Relaxed structures: P4/mmm BaNb4O6(001) on I-42m V3S(110)

5 cells of BaNb4O6(001) on 3 of V3S(110), with [2-10] along [1-13]; the film is strained by +2.6% and +0.4% in the plane and −0.9% along its normal. The learned potential PET-MAD placed the film on the substrate, for up to three pairs of terminations. DFT then relaxed up to 6 Å on each side of the interface, with the rest of the substrate held and the rest of the film rigid, and the same atoms of each slab alone.

The interface (10 Ba, 40 Nb, 60 O, 24 S and 72 V atoms), relaxed in r2SCAN+rVV10:
206
Lattice="6.7818 6.6343 0 -6.7818 6.6343 0 0 0 40.96" pbc="T T F"
V -3.554 6.63 6.675
V 0.967 6.63 6.675
V 5.488 6.63 6.675
S 0.061 1.863 6.807
S -2.196 4.764 6.803
S 2.325 4.764 6.803
S -2.2 8.497 6.807
S 2.321 8.497 6.807
S 0.064 11.399 6.803
V -2.222 2.426 6.975
V 2.299 2.426 6.975
V 0.041 4.202 6.98
V 0.038 9.06 6.975
V -2.219 10.836 6.98
V 2.302 10.836 6.98
V -5.602 6.63 7.771
V -1.081 6.63 7.771
V 3.44 6.63 7.771
V -1.141 1.239 9.015
V 1.056 2.585 9.025
V -1.206 4.04 9.031
V 3.315 4.04 9.031
V -3.401 5.39 9.016
V 1.12 5.39 9.016
V -3.402 7.873 9.015
V 1.119 7.873 9.015
V -1.205 9.22 9.025
V 3.316 9.22 9.025
V 1.054 10.674 9.031
V -1.14 12.025 9.016
V -5.555 6.633 10.245
V -1.034 6.633 10.245
V 3.487 6.633 10.245
S 0.015 1.897 10.963
S -2.244 4.738 10.969
S 2.277 4.738 10.969
S -2.246 8.531 10.963
S 2.276 8.531 10.963
S 0.016 11.373 10.969
V -2.261 2.373 11.372
V 2.261 2.373 11.372
V 0 4.261 11.372
V 0 9.007 11.372
V -2.261 10.896 11.372
V 2.261 10.896 11.372
V -3.354 6.634 11.655
V 1.167 6.634 11.655
V 5.689 6.634 11.655
V -5.614 6.634 12.977
V -1.093 6.634 12.977
V 3.428 6.634 12.977
V 0.013 2.38 13.276
V -2.279 4.26 13.293
V 2.271 4.271 13.274
V -2.248 9.017 13.279
V 2.266 9.019 13.286
V 0.017 10.912 13.302
S -0.011 4.727 13.712
S 4.535 4.721 13.733
S -4.503 8.54 13.702
S 4.534 8.519 13.687
S 0.007 8.552 13.715
S -4.524 4.724 13.789
V 1.175 6.643 14.424
V 5.723 6.633 14.449
V -3.319 6.64 14.467
V 1.112 1.232 15.628
V -1.226 2.657 15.59
V 1.125 4.067 15.617
V -1.208 5.43 15.636
V 3.338 5.465 15.608
V -1.182 7.875 15.627
V 3.324 7.868 15.614
V -3.405 9.324 15.594
V 1.127 9.299 15.62
V -3.447 4.005 15.745
V -1.13 10.637 15.654
V 1.119 12.083 15.756
V 5.752 6.65 16.919
V 1.139 6.68 16.907
V -3.266 6.737 16.986
S 4.542 4.769 17.515
S -0.024 8.702 17.532
S -0.072 4.782 17.582
S 4.493 8.492 17.572
S -4.454 8.626 17.566
V 0.024 2.442 17.663
V 2.172 4.299 17.748
S -4.4 4.885 17.698
V -2.206 9.22 18.009
V -2.212 4.143 18.096
V 2.256 8.803 18.074
V 0.196 10.97 18.087
V 3.324 6.551 18.23
V -1.121 6.748 18.235
V -5.888 7.03 18.605
Nb 5.271 5.257 19.939
Nb 1.173 6.511 19.983
Nb -3.041 7.779 20.031
O -2.191 3.448 20.127
O 3.27 6.032 20.118
O -0.932 7.016 20.134
O 6.144 7.144 20.137
O 1.824 8.554 20.071
O -2.278 9.796 20.058
Nb 2.48 10.583 20.09
O 0.432 11.1 20.131
O 1.722 1.706 20.218
Nb -0.234 2.645 20.154
O 0.629 4.528 20.209
O -3.761 5.892 20.282
O 3.877 7.871 22.141
O -0.208 9.175 22.136
Nb -2.248 9.818 22.127
Nb -2.23 3.224 22.225
O 2.524 3.876 22.168
O -1.546 5.211 22.236
Nb 3.183 5.876 22.205
Nb -0.889 7.198 22.213
Nb 5.901 7.206 22.217
Nb 1.833 8.523 22.16
Nb 0.441 11.181 22.23
Nb 1.813 1.889 22.27
Nb 0.5 4.555 22.257
Nb -3.587 5.862 22.295
O -5.64 6.52 22.27
Nb -0.2 2.553 24.212
Nb 5.216 5.19 24.19
Nb 1.161 6.543 24.194
Nb -2.911 7.872 24.208
Nb 2.5 10.508 24.201
O -2.237 3.217 24.308
O 0.487 4.548 24.348
O 3.199 5.883 24.292
O -0.876 7.208 24.304
O 5.897 7.194 24.308
O 1.829 8.523 24.27
O -2.244 9.854 24.262
O 0.458 11.144 24.314
O 1.834 1.89 24.354
O -3.611 5.874 24.381
O -0.198 2.552 26.276
Ba 2.514 3.88 26.276
Ba -1.556 5.207 26.276
O 5.228 5.206 26.276
Ba -5.625 6.534 26.276
O 1.159 6.532 26.276
O -2.91 7.859 26.276
Ba 3.87 7.861 26.276
Ba -0.199 9.187 26.276
O 2.515 10.513 26.276
O 1.835 1.889 28.237
O -2.234 3.216 28.237
O 0.479 4.544 28.233
O -3.59 5.871 28.233
O 3.191 5.87 28.237
O -0.878 7.197 28.237
O 5.904 7.197 28.233
O 1.835 8.524 28.233
O -2.234 9.851 28.233
O 0.478 11.177 28.237
Nb -0.199 2.553 28.337
Nb 5.226 5.207 28.337
Nb 1.157 6.534 28.337
Nb -2.912 7.861 28.337
Nb 2.513 10.515 28.337
Nb 1.835 1.888 30.328
Nb -2.234 3.215 30.328
Nb 0.479 4.542 30.329
Nb -3.59 5.869 30.329
Nb 3.191 5.869 30.328
Nb -0.878 7.196 30.328
Nb 5.905 7.195 30.329
Nb 1.836 8.522 30.329
Nb -2.233 9.849 30.329
Nb 0.479 11.176 30.328
O 2.513 3.878 30.354
O -1.556 5.204 30.354
O -5.625 6.531 30.354
O 3.869 7.858 30.354
O -0.2 9.185 30.354
Nb -0.199 2.553 32.346
Nb 5.226 5.206 32.346
Nb 1.157 6.533 32.346
Nb -2.912 7.86 32.346
Nb 2.514 10.514 32.346
O 1.835 1.887 32.448
O -2.234 3.214 32.448
O 3.191 5.868 32.448
O -0.878 7.195 32.448
O 0.479 11.175 32.448
O 0.477 4.54 32.452
O -3.592 5.867 32.452
O 5.903 7.194 32.452
O 1.834 8.521 32.452
O -2.235 9.848 32.452
Ba 2.512 3.881 34.233
Ba -1.557 5.208 34.233
Ba -5.627 6.535 34.233
Ba 3.868 7.862 34.233
Ba -0.201 9.188 34.233
O -0.2 2.548 34.364
O 5.225 5.202 34.364
O 1.156 6.529 34.364
O -2.913 7.856 34.364
O 2.513 10.509 34.364

The strained slab of P4/mmm BaNb4O6(001) alone (10 Ba, 40 Nb and 60 O atoms), relaxed in r2SCAN+rVV10:
110
Lattice="6.7818 6.6343 0 -6.7818 6.6343 0 0 0 28" pbc="T T F"
O 1.912 1.903 6.909
O -2.157 3.23 6.909
O 0.557 4.558 6.9
O -3.512 5.884 6.9
O 3.268 5.884 6.909
O -0.801 7.211 6.909
O 5.982 7.211 6.9
O 1.913 8.538 6.9
O -2.156 9.865 6.9
O 0.556 11.191 6.909
Nb -0.119 2.569 7.015
Nb 5.306 5.223 7.015
Nb 1.237 6.549 7.015
Nb -2.832 7.876 7.015
Nb 2.593 10.53 7.015
Nb 1.912 1.905 8.944
Nb -2.157 3.232 8.944
Nb 0.557 4.558 8.944
Nb -3.512 5.884 8.944
Nb 3.268 5.885 8.944
Nb -0.801 7.212 8.944
Nb 5.982 7.211 8.944
Nb 1.913 8.538 8.944
Nb -2.156 9.865 8.944
Nb 0.556 11.193 8.944
O 2.591 3.894 9.003
O -1.478 5.221 9.003
O -5.547 6.548 9.003
O 3.948 7.875 9.003
O -0.121 9.202 9.003
Nb -0.121 2.568 10.981
Nb 5.304 5.222 10.981
Nb 1.235 6.549 10.981
Nb -2.834 7.875 10.981
Nb 2.592 10.529 10.981
O 1.914 1.905 11.075
O -2.155 3.231 11.075
O 0.557 4.558 11.07
O -3.512 5.885 11.07
O 3.27 5.885 11.075
O -0.799 7.212 11.075
O 5.982 7.212 11.07
O 1.913 8.539 11.07
O -2.156 9.866 11.07
O 0.557 11.193 11.075
O -0.121 2.567 13.023
Ba 2.591 3.895 13.022
Ba -1.479 5.222 13.022
O 5.305 5.221 13.023
Ba -5.548 6.549 13.022
O 1.236 6.548 13.023
O -2.833 7.875 13.023
Ba 3.947 7.876 13.022
Ba -0.122 9.203 13.022
O 2.592 10.528 13.023
O 1.912 1.904 14.983
O -2.157 3.231 14.983
O 0.556 4.559 14.979
O -3.513 5.886 14.979
O 3.268 5.885 14.983
O -0.801 7.212 14.983
O 5.981 7.213 14.979
O 1.912 8.54 14.979
O -2.157 9.867 14.979
O 0.555 11.192 14.983
Nb -0.122 2.569 15.083
Nb 5.303 5.222 15.083
Nb 1.234 6.549 15.083
Nb -2.835 7.876 15.083
Nb 2.59 10.53 15.083
Nb 1.912 1.903 17.075
Nb -2.157 3.23 17.075
O 2.59 3.893 17.101
Nb 0.556 4.557 17.075
O -1.479 5.22 17.101
Nb -3.513 5.884 17.075
Nb 3.268 5.884 17.075
O -5.548 6.547 17.101
Nb -0.801 7.211 17.075
Nb 5.982 7.211 17.075
O 3.946 7.873 17.101
Nb 1.913 8.537 17.075
O -0.123 9.2 17.101
Nb -2.156 9.864 17.075
Nb 0.556 11.191 17.075
Nb -0.122 2.568 19.093
Nb 5.303 5.222 19.093
Nb 1.234 6.548 19.093
Nb -2.835 7.875 19.093
Nb 2.591 10.529 19.093
O 1.912 1.903 19.194
O -2.157 3.23 19.194
O 0.554 4.556 19.198
O -3.515 5.883 19.198
O 3.268 5.883 19.194
O -0.801 7.21 19.194
O 5.98 7.21 19.198
O 1.911 8.536 19.198
O -2.159 9.863 19.198
O 0.555 11.191 19.194
Ba 2.589 3.896 20.979
Ba -1.48 5.223 20.979
Ba -5.55 6.55 20.979
Ba 3.945 7.877 20.979
Ba -0.124 9.204 20.979
O -0.123 2.563 21.11
O 5.302 5.217 21.11
O 1.233 6.544 21.11
O -2.836 7.871 21.11
O 2.59 10.524 21.11

The interface (10 Ba, 40 Nb, 60 O, 24 S and 72 V atoms), relaxed in r2SCAN+rVV10:
206
Lattice="6.7818 6.6343 0 -6.7818 6.6343 0 0 0 40.96" pbc="T T F"
V -3.554 6.63 6.543
V 0.967 6.63 6.543
V 5.488 6.63 6.543
S 0.061 1.863 6.675
S -2.196 4.764 6.671
S 2.325 4.764 6.671
S -2.2 8.497 6.675
S 2.321 8.497 6.675
S 0.064 11.399 6.671
V -2.222 2.426 6.843
V 2.299 2.426 6.843
V 0.041 4.202 6.848
V 0.038 9.06 6.843
V -2.219 10.836 6.848
V 2.302 10.836 6.848
V -5.602 6.63 7.639
V -1.081 6.63 7.639
V 3.44 6.63 7.639
V -1.141 1.239 8.883
V 1.056 2.585 8.893
V -1.206 4.04 8.899
V 3.315 4.04 8.899
V -3.401 5.39 8.884
V 1.12 5.39 8.884
V -3.402 7.873 8.883
V 1.119 7.873 8.883
V -1.205 9.22 8.893
V 3.316 9.22 8.893
V 1.054 10.674 8.899
V -1.14 12.025 8.884
V -5.555 6.633 10.112
V -1.034 6.633 10.112
V 3.487 6.633 10.112
S 0.015 1.897 10.831
S -2.244 4.738 10.837
S 2.277 4.738 10.837
S -2.246 8.531 10.831
S 2.276 8.531 10.831
S 0.016 11.373 10.837
V -2.261 2.373 11.239
V 2.261 2.373 11.239
V 0 4.261 11.239
V 0 9.007 11.239
V -2.261 10.896 11.239
V 2.261 10.896 11.239
V -3.354 6.634 11.523
V 1.167 6.634 11.523
V 5.689 6.634 11.523
V -5.614 6.634 12.845
V -1.093 6.634 12.845
V 3.428 6.634 12.845
V 2.264 4.255 13.142
V -2.211 9.015 13.133
V 0.001 2.394 13.167
V -2.25 4.256 13.183
V 2.298 9.019 13.153
V 0.009 10.908 13.169
S -4.494 8.5 13.499
S 0.045 8.514 13.544
S -4.506 4.739 13.596
S 4.523 4.717 13.596
S 0.01 4.754 13.585
S 4.547 8.547 13.611
V -3.295 6.64 14.317
V 1.219 6.637 14.327
V 5.731 6.638 14.3
V -3.431 9.3 15.336
V 1.086 1.254 15.452
V -3.415 4.045 15.537
V 1.066 4.085 15.527
V 3.36 5.402 15.531
V -1.13 7.873 15.493
V 3.344 7.852 15.525
V 1.075 9.304 15.451
V -1.172 10.699 15.546
V -1.204 2.623 15.609
V -1.179 5.421 15.552
V 1.135 12.065 15.561
V 5.752 6.67 16.729
V -3.227 6.676 16.816
V 1.17 6.711 16.848
S -4.385 8.615 17.322
V 2.371 9.201 17.442
V -2.162 9.273 17.356
V 2.255 4.263 17.54
S -0.04 4.848 17.547
S 0.076 8.665 17.521
S -4.38 4.849 17.624
S 4.632 4.889 17.65
S 4.548 8.43 17.655
V 0.101 2.507 17.768
V -5.721 6.756 17.942
V -2.16 4.117 18.125
V 0.102 11.085 18.159
V 3.149 6.531 18.255
V -1.161 6.821 18.262
O 0.759 1.315 19.334
O -2.484 3.73 20.1
O 2.868 6.246 20.069
O -1.231 7.215 20.083
O 0.049 11.134 20.069
Ba 1.424 8.675 20.44
Ba -3.899 6.024 20.461
Ba 5.444 7.337 20.476
Ba -2.519 10.042 20.462
Ba 0.126 4.752 20.552
O 2.171 4.032 22.143
O -3.292 8.041 22.149
O -0.547 2.716 22.161
Nb -2.594 3.434 22.234
O -1.914 5.402 22.209
O 4.853 5.357 22.168
O -5.994 6.699 22.163
O 0.807 6.728 22.185
O 3.485 8.073 22.173
O -0.569 9.342 22.171
O 2.147 10.688 22.16
Nb 1.453 2.034 22.326
Nb 2.833 6.071 22.288
Nb -1.241 7.361 22.297
Nb 0.118 11.324 22.261
O 0.121 4.718 24.241
O -3.953 6.045 24.25
O 5.541 7.371 24.241
O -2.596 10.023 24.248
Nb -0.551 2.725 24.27
Nb 2.152 4.046 24.26
Nb -1.917 5.375 24.285
Nb 4.857 5.382 24.272
Nb -5.984 6.716 24.267
Nb 0.795 6.713 24.279
Nb -3.286 8.038 24.269
Nb 3.509 8.03 24.272
O 1.474 8.702 24.254
Nb -0.558 9.369 24.274
Nb 2.154 10.69 24.271
Nb 1.474 2.064 26.26
Nb -2.595 3.391 26.26
Nb 2.831 6.044 26.26
Nb -1.238 7.371 26.26
Nb 0.118 11.352 26.26
O -0.559 2.726 26.358
O 2.148 4.055 26.364
O -1.921 5.382 26.364
O 4.866 5.38 26.358
O -5.99 6.709 26.364
O 0.797 6.707 26.358
O -3.272 8.033 26.358
O 3.505 8.036 26.364
O -0.564 9.363 26.364
O 2.154 10.687 26.358
O 1.475 2.063 28.321
O -2.594 3.39 28.321
Ba 0.117 4.718 28.32
Ba -3.952 6.045 28.32
O 2.832 6.044 28.321
O -1.237 7.371 28.321
Ba 5.543 7.372 28.32
Ba 1.474 8.699 28.32
Ba -2.595 10.025 28.32
O 0.119 11.351 28.321
O -0.564 2.725 30.262
O 2.151 4.054 30.262
O -1.918 5.381 30.262
O 4.862 5.379 30.262
O -5.988 6.708 30.262
O 0.793 6.706 30.262
O -3.276 8.033 30.262
O 3.507 8.035 30.262
O -0.562 9.362 30.262
O 2.149 10.686 30.262
Nb 1.474 2.064 30.353
Nb -2.595 3.391 30.353
Nb 2.831 6.045 30.353
Nb -1.239 7.372 30.353
Nb 0.118 11.352 30.353
O 0.117 4.716 32.319
O -3.952 6.043 32.319
O 5.543 7.37 32.319
O 1.474 8.696 32.319
O -2.595 10.023 32.319
Nb -0.565 2.727 32.408
Nb 2.152 4.049 32.405
Nb -1.917 5.376 32.405
Nb 4.86 5.381 32.408
Nb -5.987 6.703 32.405
Nb 0.791 6.708 32.408
Nb -3.278 8.034 32.408
Nb 3.508 8.03 32.405
Nb -0.561 9.356 32.405
Nb 2.147 10.688 32.408
Nb 1.481 2.069 34.323
Nb -2.588 3.396 34.323
Nb 2.837 6.049 34.323
Nb -1.232 7.376 34.323
Nb 0.125 11.357 34.323
O -0.565 2.728 34.444
O 4.86 5.382 34.444
O 0.791 6.709 34.444
O -3.278 8.036 34.444
O 2.147 10.69 34.444
O 2.149 4.055 34.454
O -1.92 5.382 34.454
O -5.989 6.708 34.454
O 3.505 8.035 34.454
O -0.564 9.362 34.454

The strained slab of P4/mmm BaNb4O6(001) alone (10 Ba, 40 Nb and 60 O atoms), relaxed in r2SCAN+rVV10:
110
Lattice="6.7818 6.6343 0 -6.7818 6.6343 0 0 0 28" pbc="T T F"
O 1.507 2.067 6.873
O -2.56 3.396 6.873
O 2.864 6.047 6.873
O -1.199 7.375 6.873
O 0.15 11.357 6.873
Ba 0.146 4.724 7.043
Ba -3.923 6.049 7.044
Ba 5.574 7.377 7.043
Ba 1.501 8.701 7.043
Ba -2.565 10.032 7.043
O -0.528 2.732 8.804
O 2.184 4.059 8.806
O -1.885 5.386 8.806
O 4.897 5.386 8.804
O -5.954 6.713 8.806
O 0.828 6.712 8.804
O -3.241 8.039 8.803
O 3.54 8.04 8.805
O -0.529 9.367 8.806
O 2.184 10.693 8.803
Nb 1.506 2.069 8.882
Nb -2.563 3.396 8.881
Nb 2.862 6.049 8.882
Nb -1.206 7.376 8.882
Nb 0.149 11.357 8.882
Nb -0.529 2.732 10.926
Nb 2.184 4.058 10.926
O 0.149 4.722 10.905
Nb -1.885 5.385 10.926
Nb 4.897 5.386 10.927
O -3.92 6.049 10.905
Nb -5.955 6.712 10.926
Nb 0.826 6.713 10.927
O 5.575 7.376 10.905
Nb -3.242 8.04 10.926
Nb 3.54 8.039 10.926
O 1.506 8.703 10.905
Nb -0.529 9.365 10.926
O -2.563 10.03 10.905
Nb 2.184 10.694 10.926
Nb 1.506 2.069 12.917
Nb -2.563 3.396 12.917
Nb 2.863 6.049 12.917
Nb -1.206 7.376 12.917
Nb 0.15 11.357 12.917
O -0.527 2.731 13.016
O 2.181 4.06 13.021
O -1.888 5.387 13.021
O 4.899 5.385 13.016
O -5.957 6.714 13.021
O 0.83 6.712 13.016
O -3.24 8.038 13.016
O 3.537 8.041 13.021
O -0.532 9.368 13.021
O 2.186 10.692 13.016
O 1.507 2.068 14.978
O -2.562 3.395 14.978
Ba 0.15 4.723 14.978
Ba -3.92 6.05 14.978
O 2.864 6.049 14.978
O -1.205 7.375 14.978
Ba 5.575 7.377 14.978
Ba 1.506 8.704 14.978
Ba -2.563 10.03 14.978
O 0.151 11.356 14.978
O -0.532 2.73 16.92
O 2.183 4.059 16.92
O -1.886 5.386 16.92
O 4.894 5.384 16.92
O -5.955 6.713 16.92
O 0.825 6.711 16.92
O -3.244 8.037 16.92
O 3.539 8.04 16.92
O -0.53 9.367 16.92
O 2.181 10.691 16.92
Nb 1.507 2.069 17.01
Nb -2.563 3.396 17.01
Nb 2.863 6.05 17.01
Nb -1.206 7.377 17.01
Nb 0.15 11.357 17.01
O 0.15 4.721 18.977
O -3.92 6.048 18.977
O 5.575 7.374 18.977
O 1.506 8.701 18.977
O -2.563 10.028 18.977
Nb -0.533 2.732 19.066
Nb 2.184 4.054 19.062
Nb -1.885 5.381 19.062
Nb 4.892 5.386 19.066
Nb -5.954 6.708 19.062
Nb 0.823 6.713 19.066
Nb -3.246 8.039 19.066
Nb 3.54 8.034 19.062
Nb -0.529 9.361 19.062
Nb 2.18 10.693 19.066
Nb 1.513 2.074 20.98
Nb -2.556 3.4 20.98
Nb 2.87 6.054 20.98
Nb -1.199 7.381 20.98
Nb 0.157 11.361 20.98
O -0.533 2.733 21.101
O 2.181 4.06 21.111
O -1.888 5.386 21.111
O 4.892 5.387 21.101
O -5.957 6.713 21.111
O 0.823 6.714 21.101
O -3.246 8.041 21.101
O 3.538 8.04 21.111
O -0.532 9.367 21.111
O 2.18 10.694 21.101
